Relaxed structures from a DFT study of these cases:
- pentakis(dimethylamido)tantalum adsorbed on a full inhibitor layer of bis(dimethylamino)dimethylsilane (bound by SiMe2(NMe2)2 → SiC4H12N* + C2H6N*; 1.3 per nm²) on bare W(110)
- the reaction Ta(NMe2)5 → Ta(NMe2)4* + NMe2* (Ta(NMe2)5 = pentakis(dimethylamido)tantalum) at a full inhibitor layer of bis(dimethylamino)dimethylsilane (bound by SiMe2(NMe2)2 → SiC4H12N* + C2H6N*; 1.3 per nm²) on bare W(110)
- the reaction [C4H12NSi]* + Ta(NMe2)5 → NMe2* + [C4H12NSi]Ta(NMe2)4* (Ta(NMe2)5 = pentakis(dimethylamido)tantalum) at a full inhibitor layer of bis(dimethylamino)dimethylsilane (bound by SiMe2(NMe2)2 → SiC4H12N* + C2H6N*; 1.3 per nm²) on bare W(110)
- pentakis(dimethylamido)tantalum adsorbed on a full inhibitor layer of bis(dimethylamino)dimethylsilane (bound by SiMe2(NMe2)2 → SiC4H12N* + C2H6N*; 1.3 per nm²), less one molecule per cell, on bare W(110)
- the reaction Ta(NMe2)5 → Ta(NMe2)4* + NMe2* (Ta(NMe2)5 = pentakis(dimethylamido)tantalum) at a full inhibitor layer of bis(dimethylamino)dimethylsilane (bound by SiMe2(NMe2)2 → SiC4H12N* + C2H6N*; 1.3 per nm²), less one molecule per cell, on bare W(110)

They can include metastable forms and reference structures, such as a clean host or a free molecule. Learned potentials proposed many of the starting structures, and made any amorphous part.

A slab (C22H66N9Si2TaW84), relaxed in r2SCAN+rVV10 with the first 42 atoms held:
184
Lattice="12.9382 0 0 -5.9863 11.47 0 0 0 30" pbc="T T F"
W 3.862 0.273 6
W 11.586 0.819 6
W 6.373 1.365 6
W 1.159 1.912 6
W 8.883 2.458 6
W 3.669 3.004 6
W -1.545 3.55 6
W 6.179 4.096 6
W 0.965 4.643 6
W 8.69 5.189 6
W 3.476 5.735 6
W -1.738 6.281 6
W 5.986 6.827 6
W 0.772 7.374 6
W 8.497 7.92 6
W 3.283 8.466 6
W -1.931 9.012 6
W 5.793 9.558 6
W 0.579 10.104 6
W -4.635 10.651 6
W 3.09 11.197 6
W 0 0 8.235
W 7.724 0.546 8.235
W 2.51 1.092 8.235
W 10.235 1.639 8.235
W 5.021 2.185 8.235
W -0.193 2.731 8.235
W 7.531 3.277 8.235
W 2.317 3.823 8.235
W 10.042 4.37 8.235
W 4.828 4.916 8.235
W -0.386 5.462 8.235
W 7.338 6.008 8.235
W 2.124 6.554 8.235
W -3.09 7.101 8.235
W 4.635 7.647 8.235
W -0.579 8.193 8.235
W 7.145 8.739 8.235
W 1.931 9.285 8.235
W -3.283 9.832 8.235
W 4.441 10.378 8.235
W -0.772 10.924 8.235
W 3.87 0.271 10.447
W -1.544 3.551 10.449
W 11.574 0.796 10.471
W 6.38 1.381 10.496
W 1.151 1.931 10.462
W 8.875 2.444 10.479
W 3.669 2.994 10.48
W 6.184 4.101 10.491
W 0.972 4.643 10.475
W 8.689 5.198 10.484
W 3.471 5.718 10.478
W -1.727 6.298 10.474
W 5.989 6.836 10.462
W 0.787 7.382 10.459
W 8.484 7.909 10.477
W 3.298 8.479 10.469
W -1.932 9.003 10.471
W 5.79 9.555 10.47
W 0.573 10.107 10.471
W -4.64 10.648 10.461
W 3.075 11.192 10.488
W 2.507 1.088 12.627
W 10.234 1.641 12.591
W -0.199 2.696 12.598
W 10.099 4.38 12.579
W 4.79 4.921 12.59
W -0.356 5.454 12.584
W 2.111 6.58 12.609
W 4.646 7.638 12.597
W 7.159 8.712 12.627
W 1.907 9.278 12.646
W -3.309 9.858 12.591
W -0.794 10.93 12.582
W -5.982 11.461 12.606
W 7.719 0.584 12.732
W 5.003 2.203 12.697
W 7.495 3.316 12.708
W 7.421 6.02 12.711
W -3.041 7.092 12.726
W -0.599 8.224 12.721
W 2.291 3.834 12.804
W 4.461 10.379 12.786
N 7.595 4.68 14.464
N -1.819 7.701 14.481
H 9.745 4.538 14.729
H 7.586 1.387 14.798
H -1.023 5.765 14.833
H -2.77 9.601 14.809
Si 3.032 1.997 14.908
H 5.538 4.712 14.928
Si 2.538 10.365 14.86
H 5.611 2.436 15.007
H 0.283 2.608 15.079
N 2.155 3.622 15.092
N 4.376 10.49 15.053
H 10.476 1.135 15.216
C 8.804 4.695 15.292
C 6.5 4.877 15.422
C -1.25 6.689 15.384
H 4.57 8.402 15.384
C -2.292 8.777 15.363
C 7.819 0.545 15.494
H 0.216 4.339 15.49
H 11.979 0.27 15.556
C 0.792 3.423 15.614
H 3.769 4.904 15.559
H 6.064 9.337 15.55
C 10.891 0.236 15.684
C 4.76 2.172 15.657
C 4.989 9.344 15.749
H 2.171 5.602 15.799
H 8.916 5.658 15.807
H 6.517 5.899 15.816
C 2.763 4.685 15.903
H -0.333 7.057 15.859
H -1.46 9.232 15.919
H 6.881 0.313 15.997
H 1.219 0.62 16.028
H 8.766 3.887 16.037
H 2.27 8.152 16.039
H 4.989 1.196 16.088
H -3.029 8.391 16.077
C 2.259 0.872 16.229
H 8.508 0.992 16.216
H -1.966 6.41 16.17
C 1.97 9.182 16.231
H -3.157 11.411 16.238
H 6.572 4.172 16.261
H 0.878 9.214 16.259
H 4.75 2.911 16.463
H 0.818 3.154 16.68
H 10.656 0.246 16.757
H 7.761 8.4 16.766
H 4.817 9.416 16.834
H 2.79 4.4 16.964
H 2.339 1.326 17.225
H 2.351 9.498 17.208
H 4.504 6.503 17.473
H 6.549 7.335 17.489
C 7.5 7.828 17.67
H 8.277 7.055 17.789
H 7.014 11.15 17.959
H 3.511 7.828 18.099
H -3.957 9.933 18.1
C 4.062 6.936 18.387
H 12.099 1.094 18.535
C -0.116 0.313 18.827
H 3.343 6.193 18.766
N 7.427 8.681 18.839
H 2.608 10.904 18.773
H 6.235 5.539 18.89
C -4.232 9.357 18.995
H 0.823 0.836 19.068
H 10.16 0.157 19.181
H -3.434 8.616 19.156
N 5.065 7.245 19.376
H 1.994 8.775 19.598
C 3.369 11.003 19.561
C 5.769 6.034 19.757
H -4.248 10.038 19.845
N 6.367 11.003 19.945
Ta 5.801 9.043 20.015
N 3.868 9.707 19.984
H 5.076 5.308 20.208
H 8.87 0.061 20.396
C 2.736 8.893 20.401
H 6.557 6.246 20.481
H 3.061 7.902 20.714
H 11.369 1.183 20.853
C 12.101 0.394 21.085
H 2.218 9.373 21.244
H 0.088 0.9 21.4
H 8.327 8.356 21.495
N 6.277 8.6 21.879
H 5.733 11.294 21.933
C 7.627 8.325 22.329
H 4.314 8.761 22.61
H 7.692 7.33 22.79
C 5.315 8.511 22.959
H 7.952 9.059 23.079
H 5.288 7.497 23.383
H 5.573 9.203 23.773

A slab (C22H66N9Si2TaW84), relaxed in r2SCAN+rVV10 with the first 42 atoms held:
184
Lattice="12.9382 0 0 -5.9863 11.47 0 0 0 30" pbc="T T F"
W 3.862 0.273 6
W 11.586 0.819 6
W 6.373 1.365 6
W 1.159 1.912 6
W 8.883 2.458 6
W 3.669 3.004 6
W -1.545 3.55 6
W 6.179 4.096 6
W 0.965 4.643 6
W 8.69 5.189 6
W 3.476 5.735 6
W -1.738 6.281 6
W 5.986 6.827 6
W 0.772 7.374 6
W 8.497 7.92 6
W 3.283 8.466 6
W -1.931 9.012 6
W 5.793 9.558 6
W 0.579 10.104 6
W -4.635 10.651 6
W 3.09 11.197 6
W 0 0 8.235
W 7.724 0.546 8.235
W 2.51 1.092 8.235
W 10.235 1.639 8.235
W 5.021 2.185 8.235
W -0.193 2.731 8.235
W 7.531 3.277 8.235
W 2.317 3.823 8.235
W 10.042 4.37 8.235
W 4.828 4.916 8.235
W -0.386 5.462 8.235
W 7.338 6.008 8.235
W 2.124 6.554 8.235
W -3.09 7.101 8.235
W 4.635 7.647 8.235
W -0.579 8.193 8.235
W 7.145 8.739 8.235
W 1.931 9.285 8.235
W -3.283 9.832 8.235
W 4.441 10.378 8.235
W -0.772 10.924 8.235
W 3.87 0.27 10.447
W -1.544 3.551 10.449
W 11.574 0.797 10.472
W 6.38 1.38 10.497
W 1.152 1.932 10.462
W 8.875 2.444 10.479
W 3.669 2.993 10.481
W 6.184 4.1 10.492
W 0.973 4.644 10.476
W 8.689 5.198 10.486
W 3.471 5.717 10.479
W -1.728 6.298 10.474
W 5.989 6.835 10.463
W 0.787 7.382 10.46
W 8.483 7.908 10.478
W 3.298 8.479 10.469
W -1.932 9.003 10.472
W 5.79 9.555 10.471
W 0.573 10.106 10.473
W -4.641 10.648 10.463
W 3.076 11.191 10.489
W 2.506 1.089 12.629
W 10.233 1.64 12.592
W -0.199 2.698 12.597
W 10.098 4.38 12.579
W 4.79 4.92 12.59
W -0.357 5.455 12.585
W 2.111 6.579 12.61
W 4.646 7.638 12.599
W 7.158 8.711 12.63
W 1.91 9.279 12.649
W -3.311 9.858 12.594
W -0.796 10.93 12.581
W 6.954 11.461 12.607
W 7.72 0.583 12.73
W 5.004 2.202 12.697
W 7.496 3.312 12.709
W 7.421 6.017 12.714
W -3.042 7.093 12.728
W -0.599 8.223 12.722
W 2.292 3.834 12.805
W 4.46 10.379 12.788
N 7.608 4.669 14.464
N -1.817 7.699 14.482
H 9.762 4.532 14.717
H 7.601 1.38 14.831
H -1.035 5.758 14.832
H -2.777 9.594 14.815
Si 3.017 1.99 14.916
H 5.554 4.703 14.94
Si 2.545 10.36 14.868
H 5.598 2.411 15.009
H 0.27 2.631 15.08
N 2.154 3.623 15.092
N 4.382 10.501 15.055
H 10.462 1.147 15.216
C 8.821 4.676 15.284
C 6.519 4.85 15.432
C -1.25 6.685 15.384
H 4.603 8.413 15.381
C -2.281 8.778 15.365
H 11.979 0.297 15.527
C 7.815 0.528 15.52
H 0.225 4.362 15.493
C 0.79 3.439 15.615
H 3.783 4.885 15.56
H 6.082 9.37 15.553
C 10.894 0.252 15.676
C 4.746 2.158 15.664
C 5.006 9.361 15.749
H 2.195 5.606 15.794
H 8.933 5.631 15.813
H 6.546 5.863 15.849
C 2.774 4.681 15.902
H -0.328 7.046 15.854
H -1.442 9.243 15.904
H 6.868 0.29 16.002
H 8.791 3.857 16.018
H 2.31 8.132 16.018
H 1.184 0.652 16.052
H 4.971 1.181 16.096
H -3.002 8.392 16.095
C 2.232 0.88 16.244
H -1.964 6.412 16.174
C 1.998 9.155 16.228
H -3.208 11.405 16.244
H 8.494 0.957 16.263
H 6.593 4.126 16.255
H 0.906 9.172 16.265
H 4.749 2.899 16.468
H 0.814 3.169 16.68
H 7.768 8.478 16.687
H 10.68 0.26 16.754
H 4.83 9.428 16.834
H 2.793 4.397 16.963
H 2.33 1.326 17.242
H 2.384 9.458 17.207
H 6.504 7.446 17.367
H 4.529 6.434 17.482
C 7.475 7.891 17.571
H 8.216 7.079 17.668
H 3.512 7.735 18.121
H -3.877 9.897 18.087
H -5.786 11.198 18.088
C 4.09 6.859 18.401
H 12.226 1.118 18.704
H 2.689 10.923 18.662
H 6.334 5.56 18.792
H 3.4 6.096 18.796
N 7.436 8.709 18.766
C -0.004 0.319 18.98
C -4.19 9.303 18.959
H 10.257 0.121 19.093
H -3.434 8.516 19.1
H 0.928 0.822 19.282
N 5.11 7.197 19.365
H 1.977 8.823 19.523
C 3.445 10.986 19.459
C 5.884 6.009 19.69
H -4.175 9.956 19.83
N 3.898 9.669 19.869
Ta 5.829 9.007 19.985
N 6.426 10.956 20.038
H 5.241 5.242 20.147
H 8.955 0.049 20.296
C 2.743 8.904 20.31
H 6.689 6.243 20.388
H 3.027 7.896 20.606
H 11.351 1.092 20.935
C 12.074 0.305 21.19
H 2.265 9.397 21.17
H 0.032 0.807 21.584
N 6.28 8.519 21.85
H -4.809 9.515 21.872
H 5.657 11.167 21.987
H 4.515 7.432 22.187
C 7.516 8.884 22.514
C 5.421 7.733 22.712
H 8.101 7.993 22.782
H 5.933 6.822 23.053
H 7.314 9.438 23.442
H 5.129 8.302 23.605

A slab (C22H66N9Si2TaW84), relaxed in r2SCAN+rVV10 with the first 42 atoms held:
184
Lattice="12.9382 0 0 -5.9863 11.47 0 0 0 30" pbc="T T F"
W 3.862 0.273 6
W 11.586 0.819 6
W 6.373 1.365 6
W 1.159 1.912 6
W 8.883 2.458 6
W 3.669 3.004 6
W -1.545 3.55 6
W 6.179 4.096 6
W 0.965 4.643 6
W 8.69 5.189 6
W 3.476 5.735 6
W -1.738 6.281 6
W 5.986 6.827 6
W 0.772 7.374 6
W 8.497 7.92 6
W 3.283 8.466 6
W -1.931 9.012 6
W 5.793 9.558 6
W 0.579 10.104 6
W -4.635 10.651 6
W 3.09 11.197 6
W 0 0 8.235
W 7.724 0.546 8.235
W 2.51 1.092 8.235
W 10.235 1.639 8.235
W 5.021 2.185 8.235
W -0.193 2.731 8.235
W 7.531 3.277 8.235
W 2.317 3.823 8.235
W 10.042 4.37 8.235
W 4.828 4.916 8.235
W -0.386 5.462 8.235
W 7.338 6.008 8.235
W 2.124 6.554 8.235
W -3.09 7.101 8.235
W 4.635 7.647 8.235
W -0.579 8.193 8.235
W 7.145 8.739 8.235
W 1.931 9.285 8.235
W -3.283 9.832 8.235
W 4.441 10.378 8.235
W -0.772 10.924 8.235
W -1.542 3.55 10.44
W 3.85 0.284 10.46
W 11.581 0.804 10.465
W 6.378 1.364 10.477
W 1.162 1.917 10.481
W 8.87 2.443 10.466
W 3.663 2.994 10.478
W 6.178 4.094 10.49
W 0.965 4.65 10.462
W 8.685 5.189 10.48
W 3.47 5.721 10.474
W -1.726 6.297 10.467
W 5.983 6.83 10.457
W 0.791 7.403 10.476
W 8.485 7.902 10.465
W 3.293 8.482 10.473
W -1.915 9.012 10.493
W 5.794 9.562 10.479
W 0.581 10.112 10.505
W -4.627 10.65 10.456
W 3.076 11.176 10.49
W 10.225 1.661 12.561
W -0.21 2.713 12.596
W 10.092 4.37 12.575
W 4.786 4.925 12.611
W -0.36 5.464 12.567
W 2.113 6.582 12.603
W 4.656 7.626 12.6
W 7.161 8.669 12.591
W -3.286 9.816 12.563
W 12.905 0.023 12.665
W 7.713 0.618 12.702
W 2.499 1.047 12.68
W 4.981 2.219 12.706
W 7.465 3.333 12.71
W 2.284 3.842 12.74
W 7.405 6.003 12.726
W -3.045 7.052 12.702
W 1.953 9.286 12.747
W 4.509 10.364 12.725
W -0.748 10.922 12.702
W -0.633 8.213 12.764
H 8.301 1.497 14.548
N 7.535 4.645 14.482
N -2.005 7.662 14.516
N 5.862 10.925 14.506
H 1.908 0.158 14.61
H -2.827 9.631 14.703
H 9.669 4.641 14.757
H 6.604 8.922 14.77
H 0.522 2.342 14.898
Si 3.504 2.333 14.857
Si 0.623 10.827 14.871
H 11.039 1.378 14.954
N 2.174 3.651 15.002
H 5.467 4.645 14.95
H -1.11 5.81 15.021
N 1.843 9.421 15.018
H 3.635 10.487 15.204
C 2.506 0.756 15.346
C 7.713 0.887 15.293
H 0.135 4.029 15.319
C 8.725 4.555 15.322
H 0.303 8.027 15.257
C -2.727 8.69 15.275
C 6.452 9.864 15.33
C 6.437 4.743 15.445
H 3.438 5.296 15.439
H 1.939 7.387 15.429
C 11.51 0.523 15.458
C 0.858 3.22 15.468
C -1.616 6.653 15.505
H 1.702 5.579 15.608
H -3.718 8.333 15.579
H 3.738 8.768 15.603
H 3.244 0.058 15.74
H 7.031 1.615 15.738
C 1.29 8.234 15.657
C 3.115 9.665 15.687
C 2.501 4.852 15.772
H 7.413 10.181 15.757
H 8.744 3.6 15.866
H 8.468 0.585 16.02
H 12.407 0.899 15.966
H 6.474 5.709 15.971
H -2.489 6.263 16.035
H 1.794 1.02 16.132
H 8.739 5.376 16.055
H 10.833 0.151 16.242
H 6.506 3.936 16.185
H -2.17 8.994 16.17
H 5.782 9.584 16.159
H -0.95 7.079 16.268
H 0.866 2.945 16.537
C 4.322 2.564 16.583
C -0.165 10.705 16.62
H 5.241 1.989 16.685
H 4.552 3.602 16.808
H 2.557 4.63 16.848
H 1.235 8.359 16.75
H -0.573 9.718 16.83
H 2.965 9.895 16.757
H -0.959 11.434 16.767
H 3.611 2.203 17.337
H -0.823 4.714 17.303
H 0.617 10.906 17.364
H 9.768 1.93 17.63
H -5.522 11.238 17.799
H 10.535 4.346 18.011
H 8.208 2.595 18.141
H 8.49 0.845 18.2
C -1.378 4.638 18.244
C 8.959 1.823 18.36
H 0.983 1.325 18.46
H 1.256 4.011 18.572
C 0.603 0.337 18.726
H -1.398 5.638 18.7
H 5.536 10.059 18.818
N -0.758 3.666 19.128
H -4.615 11.292 19.319
N 12.297 0.444 19.468
C 0.616 4.016 19.463
N 9.468 1.939 19.72
C 5.738 10.606 19.748
H 0.671 5.015 19.916
Ta 11.396 2.109 20.028
H 1.036 3.299 20.177
H 4.796 10.704 20.295
H 6.422 9.997 20.355
H 7.942 0.748 20.568
H 7.635 2.488 20.607
C 8.419 1.727 20.705
H 8.827 1.776 21.715
H 10.366 4.057 21.937
N 11.63 2.372 21.975
H 0.025 0.8 22.35
C 11.003 3.507 22.635
C -0.434 1.641 22.872
H -1.186 4.205 23.032
H 0.366 2.284 23.265
H 10.373 3.18 23.474
H 11.948 1.249 23.734

A slab (C22H66N9Si2TaW84, net moment 0.9 μB), relaxed in r2SCAN+rVV10 with the first 42 atoms held:
184
Lattice="12.9382 0 0 -5.9863 11.47 0 0 0 30" pbc="T T F"
W 3.862 0.273 6
W 11.586 0.819 6
W 6.373 1.365 6
W 1.159 1.912 6
W 8.883 2.458 6
W 3.669 3.004 6
W -1.545 3.55 6
W 6.179 4.096 6
W 0.965 4.643 6
W 8.69 5.189 6
W 3.476 5.735 6
W -1.738 6.281 6
W 5.986 6.827 6
W 0.772 7.374 6
W 8.497 7.92 6
W 3.283 8.466 6
W -1.931 9.012 6
W 5.793 9.558 6
W 0.579 10.104 6
W -4.635 10.651 6
W 3.09 11.197 6
W 0 0 8.235
W 7.724 0.546 8.235
W 2.51 1.092 8.235
W 10.235 1.639 8.235
W 5.021 2.185 8.235
W -0.193 2.731 8.235
W 7.531 3.277 8.235
W 2.317 3.823 8.235
W 10.042 4.37 8.235
W 4.828 4.916 8.235
W -0.386 5.462 8.235
W 7.338 6.008 8.235
W 2.124 6.554 8.235
W -3.09 7.101 8.235
W 4.635 7.647 8.235
W -0.579 8.193 8.235
W 7.145 8.739 8.235
W 1.931 9.285 8.235
W -3.283 9.832 8.235
W 4.441 10.378 8.235
W -0.772 10.924 8.235
W -1.542 3.548 10.44
W 3.853 0.283 10.459
W 11.581 0.803 10.466
W 6.38 1.364 10.478
W 1.162 1.917 10.482
W 8.871 2.443 10.465
W 3.662 2.993 10.478
W 6.177 4.095 10.487
W 0.965 4.65 10.462
W 8.684 5.189 10.477
W 3.469 5.722 10.474
W -1.727 6.297 10.465
W 5.982 6.831 10.455
W 0.79 7.404 10.479
W 8.484 7.904 10.461
W 3.292 8.483 10.474
W -1.916 9.011 10.494
W 5.793 9.564 10.478
W 0.581 10.111 10.508
W -4.625 10.65 10.459
W 3.076 11.176 10.493
W 10.224 1.662 12.562
W -0.209 2.711 12.597
W 10.083 4.363 12.57
W 4.783 4.926 12.609
W -0.36 5.46 12.565
W 2.114 6.586 12.605
W 4.653 7.633 12.598
W 7.163 8.671 12.592
W -3.284 9.812 12.565
W 12.904 0.021 12.667
W 7.716 0.623 12.702
W 2.502 1.043 12.685
W 4.985 2.217 12.695
W 7.457 3.335 12.711
W 2.283 3.843 12.741
W 7.401 6.007 12.712
W -3.047 7.048 12.696
W 4.505 10.364 12.728
W -0.748 10.917 12.7
W -0.634 8.206 12.768
W 1.949 9.284 12.758
H 1.94 0.119 14.542
N 7.48 4.669 14.468
N -1.963 7.561 14.513
N 5.857 10.922 14.502
H 8.376 1.48 14.584
Si 3.495 2.336 14.84
H 9.599 4.554 14.786
H 6.604 8.92 14.769
H -2.789 9.499 14.838
H 11.068 1.388 14.938
H 0.507 2.35 14.899
H 5.399 4.684 14.895
H -1.131 5.634 14.865
Si 0.634 10.875 14.882
N 2.171 3.652 14.997
N 1.81 9.435 15.028
H 3.645 10.424 15.225
C 2.503 0.745 15.291
C 7.748 0.911 15.321
C 8.647 4.599 15.339
H 0.168 8.179 15.289
C 6.438 9.858 15.331
H 0.143 4.034 15.357
C 6.361 4.814 15.402
C -1.54 6.49 15.422
H 1.743 7.391 15.445
C -2.666 8.537 15.359
C 11.503 0.521 15.452
C 0.859 3.218 15.477
H 3.446 5.283 15.471
H 1.711 5.588 15.59
H 3.67 8.705 15.639
H 3.236 0.058 15.714
H 7.078 1.665 15.737
H -3.65 8.155 15.658
C 1.176 8.294 15.677
C 3.086 9.629 15.711
C 2.495 4.85 15.777
H 7.39 10.179 15.774
H 6.382 5.805 15.875
H 12.393 0.873 15.991
H 1.751 0.991 16.041
H 8.597 3.703 15.973
H 8.699 5.486 15.988
H -2.384 6.114 16.003
H 8.464 0.593 16.083
H -0.787 6.837 16.141
H 5.758 9.573 16.148
H 10.795 0.166 16.214
H 6.415 4.047 16.182
H -2.091 8.763 16.266
C 4.337 2.563 16.548
H 0.887 2.932 16.542
H 5.311 2.084 16.607
H 10.953 3.184 16.621
C -0.199 10.788 16.603
H 5.057 0.111 16.735
H 4.469 3.611 16.805
H 1.139 8.429 16.769
H -0.697 9.842 16.792
H 2.936 9.874 16.775
H 2.511 4.625 16.853
H 3.69 2.111 17.308
H 0.578 10.919 17.365
H -0.895 4.269 17.502
C -1.849 3.743 17.559
H 10.288 4.494 17.611
H 9.577 1.566 17.945
H -5.081 11.165 17.894
H 1.756 1.205 18.263
C 1.328 0.303 18.706
N 11.047 2.882 18.725
H 1.253 5.64 18.686
C 9.774 2.188 18.829
H 8.941 2.901 18.921
H 3.081 3.932 19.14
H -3.835 11.198 19.154
H -0.307 5.396 19.487
H 6.176 10.322 19.479
C 0.769 5.226 19.583
N 0.325 0.652 19.696
H 9.758 1.541 19.711
N 1.054 3.807 19.73
Ta -0.401 2.479 19.966
C 2.468 3.577 19.98
H 2.666 2.512 20.111
C 6.654 10.935 20.257
H 1.126 5.801 20.449
H 7.396 10.302 20.763
H 2.81 4.105 20.882
H 5.893 11.213 20.99
H 10.182 3.83 21.334
N -1.158 2.551 21.803
C 10.665 3.388 22.208
H 0.346 1.337 22.626
H 9.911 2.804 22.753
C -0.496 1.954 22.949
H -1.951 4.204 22.871
H 11.752 1.311 23.514
H -0.115 2.716 23.643

A slab (C16H48N7SiTaW84), relaxed in r2SCAN+rVV10 with the first 42 atoms held:
157
Lattice="12.9382 0 0 -5.9863 11.47 0 0 0 27.5" pbc="T T F"
W 3.862 0.273 6
W 11.586 0.819 6
W 6.373 1.365 6
W 1.159 1.912 6
W 8.883 2.458 6
W 3.669 3.004 6
W -1.545 3.55 6
W 6.179 4.096 6
W 0.965 4.643 6
W 8.69 5.189 6
W 3.476 5.735 6
W -1.738 6.281 6
W 5.986 6.827 6
W 0.772 7.374 6
W 8.497 7.92 6
W 3.283 8.466 6
W -1.931 9.012 6
W 5.793 9.558 6
W 0.579 10.104 6
W -4.635 10.651 6
W 3.09 11.197 6
W 0 0 8.235
W 7.724 0.546 8.235
W 2.51 1.092 8.235
W 10.235 1.639 8.235
W 5.021 2.185 8.235
W -0.193 2.731 8.235
W 7.531 3.277 8.235
W 2.317 3.823 8.235
W 10.042 4.37 8.235
W 4.828 4.916 8.235
W -0.386 5.462 8.235
W 7.338 6.008 8.235
W 2.124 6.554 8.235
W -3.09 7.101 8.235
W 4.635 7.647 8.235
W -0.579 8.193 8.235
W 7.145 8.739 8.235
W 1.931 9.285 8.235
W -3.283 9.832 8.235
W 4.441 10.378 8.235
W -0.772 10.924 8.235
W 3.856 0.272 10.474
W 11.575 0.801 10.479
W 6.38 1.373 10.483
W 1.155 1.912 10.47
W 8.879 2.443 10.475
W 3.668 2.998 10.467
W -1.538 3.55 10.466
W 6.187 4.105 10.481
W 0.967 4.644 10.472
W 8.688 5.183 10.483
W 3.476 5.735 10.464
W -1.734 6.284 10.463
W 5.99 6.834 10.47
W 0.778 7.378 10.467
W 8.489 7.91 10.479
W 3.296 8.477 10.475
W -1.931 9.013 10.468
W 5.792 9.556 10.467
W 0.571 10.119 10.472
W -4.637 10.649 10.472
W 3.079 11.191 10.486
W 10.245 1.647 12.595
W 4.996 2.193 12.622
W -0.187 2.715 12.638
W 2.304 3.827 12.623
W 10.083 4.374 12.602
W 4.788 4.915 12.599
W -0.371 5.478 12.623
W 2.115 6.571 12.639
W -3.071 7.097 12.632
W 4.639 7.642 12.606
W -0.583 8.198 12.635
W 7.158 8.713 12.634
W 1.916 9.283 12.65
W -3.289 9.814 12.629
W -0.786 10.921 12.619
W -5.978 11.456 12.604
W 7.715 0.586 12.738
W 2.509 1.099 12.657
W 7.492 3.308 12.702
W 7.388 6.001 12.726
W 4.458 10.381 12.785
N 7.487 4.643 14.47
H 7.589 1.473 14.745
H 9.625 4.675 14.788
H 2.46 1.209 14.919
H 5.381 4.562 14.866
Si 2.502 10.408 14.863
N 4.345 10.456 15.056
H -0.559 2.74 15.213
H 10.53 1.085 15.268
C 8.671 4.668 15.344
H 4.453 8.35 15.319
C 7.803 0.626 15.446
C 6.343 4.633 15.396
H 0.948 3.656 15.461
H 11.998 0.16 15.59
H 5.977 9.221 15.572
C 10.91 0.162 15.716
H 4.591 1.958 15.748
H -0.621 4.433 15.719
C 4.895 9.262 15.732
H 6.851 0.42 15.938
C -0.056 3.498 15.862
H 3.24 5.664 15.896
H 1.113 0.928 16.039
C 2.197 0.885 15.964
H 8.681 3.789 16.002
H 6.331 5.547 16.002
H 8.691 5.579 15.957
H 6.387 3.761 16.063
H -3.445 11.316 16.052
H 8.501 1.062 16.167
H 2.252 8.269 16.155
H 0.796 9.254 16.211
C 1.887 9.289 16.255
H 0.924 6.325 16.41
H 10.677 0.158 16.791
C 4.283 1.677 16.771
H 4.683 9.298 16.808
H 4.628 0.646 16.938
N 2.841 1.762 16.904
H 4.1 4.608 17.035
C 3.334 5.382 16.959
N -0.013 3.068 17.239
H 2.187 9.684 17.233
H 10.912 2.419 17.305
C 1.073 5.952 17.436
H 4.781 2.335 17.482
N 2.067 4.904 17.47
H 3.699 6.268 17.505
H -1.778 4.107 17.741
C -1.335 3.101 17.821
H 0.114 5.594 17.813
H 1.378 6.816 18.047
Ta 1.847 3 18.108
H 0.379 0.409 18.202
H -1.299 2.827 18.874
C 0.252 0.679 19.252
H 12.108 0.739 19.451
N 3.302 3.439 19.459
N 0.943 1.913 19.56
H 3.166 5.522 19.599
H 3.646 1.375 19.727
H 4.781 4.866 19.945
H -5.342 11.322 19.863
H 5.033 2.418 20.095
C 3.7 4.693 20.057
C 3.938 2.334 20.158
C 0.757 2.282 20.944
H 3.492 4.702 21.138
H 3.675 2.319 21.226
H -0.302 2.481 21.177
H 1.327 3.181 21.182
H 1.083 1.477 21.619
